Relaxed structures from a DFT study of the aqueous cleavage of the Si-Si bond of SiH3-SiH3 (a cluster model of silicon) by HF; 3 further explicit waters

They can include metastable forms and fragments. Learned potentials proposed many of the starting structures.

The reactants' complex (1 F, 13 H, 3 O and 2 Si atoms, singlet), relaxed in B3LYP-D4 in a continuum of water:
19
pbc="F F F"
Si -2.038 -0.504 -0.068
Si -1.928 1.116 1.628
F 1.328 -0.792 -2.581
O 1.679 0.084 1.094
O 1.909 -1.999 -0.568
O 1.1 1.587 -1.138
H -3.278 -1.311 0.091
H -2.071 0.145 -1.405
H -0.873 -1.421 -0.013
H -0.878 2.126 1.342
H -3.234 1.82 1.738
H -1.631 0.477 2.938
H 2.511 0.397 1.479
H 1.222 -2.647 -0.342
H 1.463 0.729 0.376
H 0.217 1.983 -1.191
H 1.854 -1.293 0.138
H 1.562 -1.338 -1.748
H 1.085 0.839 -1.769

The products' complex (1 F, 13 H, 3 O and 2 Si atoms, singlet), relaxed in B3LYP-D4 in a continuum of water:
19
pbc="F F F"
Si -1.038 1.795 -0.61
Si -0.841 -2.243 -1.248
F -1.475 1.772 -2.235
O 2.449 -0.631 -0.042
O 0.81 -0.439 2.162
O -0.534 1.812 1.587
H -1.567 3.124 -0.246
H 0.425 1.666 -0.762
H -1.778 0.604 -0.155
H -2.248 -2.02 -1.663
H 0.015 -1.167 -1.801
H -0.753 -2.239 0.232
H 2.011 -0.115 -0.738
H 3.297 -0.181 0.1
H 1.412 -0.548 1.385
H 0.029 2.557 1.853
H 0.192 -1.184 2.102
H -0.029 0.99 1.846
H -0.378 -3.555 -1.765

An intermediate (1 F, 13 H, 3 O and 2 Si atoms, singlet), relaxed in B3LYP-D4 in a continuum of water:
19
pbc="F F F"
Si -1.007 -0.235 0.267
Si -3.278 -0.473 0.792
F -1.323 1.329 -0.806
O 2.807 0.613 -0.404
O 1.074 1.938 -1.587
O 2.064 -1.512 0.815
H -0.146 0.657 1.096
H -0.631 -1.506 1.125
H -0.473 -0.842 -0.986
H -3.761 -1.814 0.352
H -4.202 0.537 0.203
H -3.466 -0.425 2.272
H 0.128 1.738 -1.327
H 3.204 1.192 0.272
H 2.463 -0.237 0.074
H 2.025 1.158 -0.901
H 1.131 1.774 -2.542
H 2.293 -2.301 0.297
H 1.098 -1.591 0.986
